Relaxed structures: Sn5Te6

In Sn5Te6, one Te atom in 18 (site 1 of 3) was replaced by P or Se. All runs used one cell of 33 atoms, in which the atoms and the lattice relaxed.

Sn5Te6 (C2/m), relaxed in rVV10:
{"group": "C2/m", "cell": {"a": 7.696, "b": 4.444, "c": 21.886, "beta": 96.68}, "sites": [["Sn", "2a", 0, 0, 0], ["Sn", "4i", 0.0466, 0.5, 0.6375], ["Sn", "4i", 0.226, 0.5, 0.1795], ["Te", "4i", 0.0859, 0, 0.2598], ["Te", "4i", 0.1382, 0.5, 0.9139], ["Te", "4i", 0.1888, 0, 0.5631]]}

P substituting for Te (site 1 of 3) in Sn5Te6 (C2/m), 1 in 18, relaxed in rVV10:
33
Lattice="-6.6095 -3.816 0.0539 6.6128 -3.8217 -0.027 2.0739 1.1974 21.6133" pbc="T T T"
Sn -2.193 -3.817 0.083
Sn 2.211 -3.812 0.056
Sn 0.007 0.004 0.117
Te 0.017 -5.056 1.935
Te -2.215 -1.279 1.925
Te 2.242 -1.279 1.908
Sn 4.622 -2.689 4.027
Sn -4.666 -2.694 4.105
Sn -0.015 -2.29 4.054
Te -2.208 -3.815 5.615
Te 2.205 -3.826 5.588
P -0.005 -0.003 5.578
Sn -0.043 -5.197 7.731
Sn 2.09 -1.26 7.704
Sn -2.199 -1.27 7.761
Te 4.339 -2.535 9.341
Te -0.023 -2.612 9.368
Te -4.404 -2.543 9.404
Te 2.094 -3.883 12.125
Te -0.115 -0.067 12.118
Te -2.313 -3.883 12.152
Sn 2.102 -1.327 13.746
Sn -0.095 -5.154 13.773
Sn -2.296 -1.325 13.775
Te -4.528 -2.614 16.038
Te -0.12 -2.616 16.01
Te 4.287 -2.617 15.983
Sn -2.311 -3.882 17.797
Sn 2.096 -3.882 17.77
Sn -0.113 -0.065 17.768
Te -0.116 -5.163 19.812
Te -2.32 -1.339 19.814
Te 2.083 -1.341 19.785

Se substituting for Te (site 1 of 3) in Sn5Te6 (C2/m), 1 in 18, relaxed in rVV10:
33
Lattice="-6.647 -3.8377 0.0105 6.6486 -3.8404 -0.0052 2.1907 1.2648 21.6562" pbc="T T T"
Sn -2.215 -3.838 0.029
Sn 2.217 -3.839 0.024
Sn 0 0 0.055
Te 0.003 -5.082 1.903
Te -2.247 -1.297 1.902
Te 2.249 -1.297 1.897
Sn 4.539 -2.622 3.948
Sn -4.538 -2.62 3.96
Sn 0 -2.436 3.953
Te -2.212 -3.838 5.63
Te 2.219 -3.837 5.625
Se 0.001 0.001 5.559
Sn -0.001 -5.13 7.802
Sn -2.213 -1.277 7.805
Sn 2.205 -1.276 7.797
Te 0.002 -2.579 9.421
Te -4.415 -2.549 9.431
Te 4.416 -2.55 9.415
Te -2.241 -3.853 12.173
Te 2.192 -3.855 12.168
Te -0.026 -0.015 12.184
Sn -0.022 -5.132 13.798
Sn -2.237 -1.291 13.8
Sn 2.193 -1.293 13.793
Te -4.46 -2.575 16.036
Te -0.027 -2.573 16.03
Te 4.407 -2.577 16.024
Sn -2.239 -3.853 17.788
Sn 2.192 -3.852 17.783
Sn -0.026 -0.015 17.783
Te -0.021 -5.136 19.814
Te -2.245 -1.296 19.814
Te 2.19 -1.291 19.809
